AgSbF4 (P4/mmm)

This crystal was built from AgBiF4 (P4/mmm; itself a constructed crystal) by replacing Bi by Sb.

Method
HSE06: hybrid DFT (VASP), gave the structure
r2SCAN: meta-GGA DFT (VASP), relaxed for itself
RPA@r2SCAN: random-phase approximation (VASP), at the HSE06 geometry

Computing times, on virtual CPUs of a shared Intel Xeon server
Method | k-points | One run
HSE06 (VASP) | 4×4×3 | 8.4 min on 2 CPUs
r2SCAN (VASP) | 6×6×4 | 1.8 min on 1 CPU
LAK (VASP) | 6×6×4 | 3.3 min on 1 CPU
TASK (VASP) | 6×6×4 | 94 s on 1 CPU
RS-DDH (VASP) | 4×4×3 | 2.3 min on 4 CPUs
RPA@r2SCAN (VASP) | n/a | 35 min on 16 CPUs
HSE06+BSE (VASP) | 8×8×5 | 9 min on 16 CPUs
One run is the wall time to compute the 6-atom cell from scratch, at fixed geometry with those k-points, plus any analysis of its bands, orbitals and charges, which differs between methods. One run of RS-DDH (VASP) leaves out the run for its permittivity. Semilocal runs correct the energies, forces and stresses of HSE06 (VASP) for a coarse k-mesh, and a single run's time leaves them out. The time of a method with +BSE in its name includes its semilocal bands and screening, but not the run whose gap it borrows. The RPA's time for a cell covers about twenty starts of its program, on the primitive cell and several k-meshes, which count as one run.

Spin-orbit coupling is left out of the properties listed below, though the crystal holds Sb. The RPA's numerical error is about 5 meV per atom in a crystal with a clear gap and 15 in one without, or at times three times that, so it doesn't resolve smaller differences. Optical values are for the mean permittivity over polarisations, from direct transitions, broadened by 0.1 eV or more, and lack excitons, local fields and phonons. They have a k-mesh of their own (16×16×10), which can leave them a few per cent off. For HSE06 they come from its own bands, often on a coarser mesh. The onset of absorption is not the band gap. In tests on known crystals, it was typically 23% too low in PBEsol and 8% too low in r2SCAN, but 9% too high with the hybrid HSE06. In tests on transparent crystals, the index at 589 nm was typically 11% too high in PBEsol and 6% too high in r2SCAN, and 3 or 4% off with the hybrid HSE06. The HSE06 k-mesh is coarse, which can put its gap about 0.05 eV off.

Structure
data_AgSbF4
_symmetry_space_group_name_H-M 'P4/mmm'
_symmetry_Int_Tables_number 123
_cell_length_a 3.877
_cell_length_b 3.877
_cell_length_c 5.926
_cell_angle_alpha 90
_cell_angle_beta 90
_cell_angle_gamma 90
loop_
_atom_site_label
_atom_site_fract_x
_atom_site_fract_y
_atom_site_fract_z
F1 0 0.5 0.284
Ag1 0 0 0
Sb1 0.5 0.5 0.5

Properties
Property | HSE06 | r2SCAN | RPA@r2SCAN
Band gap (eV) | 3.09 | 2.10 | n/a
Formation energy (eV/atom) | −1.869 | −1.977 | −1.827
Volume per atom (Å³) | 14.84 | 14.49 | n/a
Onset of strong absorption (10 per μm), in eV | 5.43 | 4.38 | n/a
Reflectance at 589 nm (%) | 7.4 | 10.0 | n/a

In HSE06 the gap is indirect; the valence edge is mainly F p and Sb s. The hybrid RS-DDH in the program VASP disagrees on the band gap, giving 4.00 eV. Excitons were added by the Bethe-Salpeter equation (HSE06+BSE, in VASP), on r2SCAN bands moved rigidly to the gap of HSE06. In tests, such excitons' binding energies lay 10 to 90% above those of published calculations. The ions are held still. In a polar crystal their screening weakens the real binding, at times severalfold if it is well under 1 eV. In HSE06+BSE, the lowest direct exciton's binding energy is 0.93 eV. The binding energy counts from the smallest direct gap, and that exciton is dark or weak.

Stability
At 0 K, PBEsol in the program GPAW finds it unstable, with imaginary vibration at the zone centre (down to 160i cm⁻¹).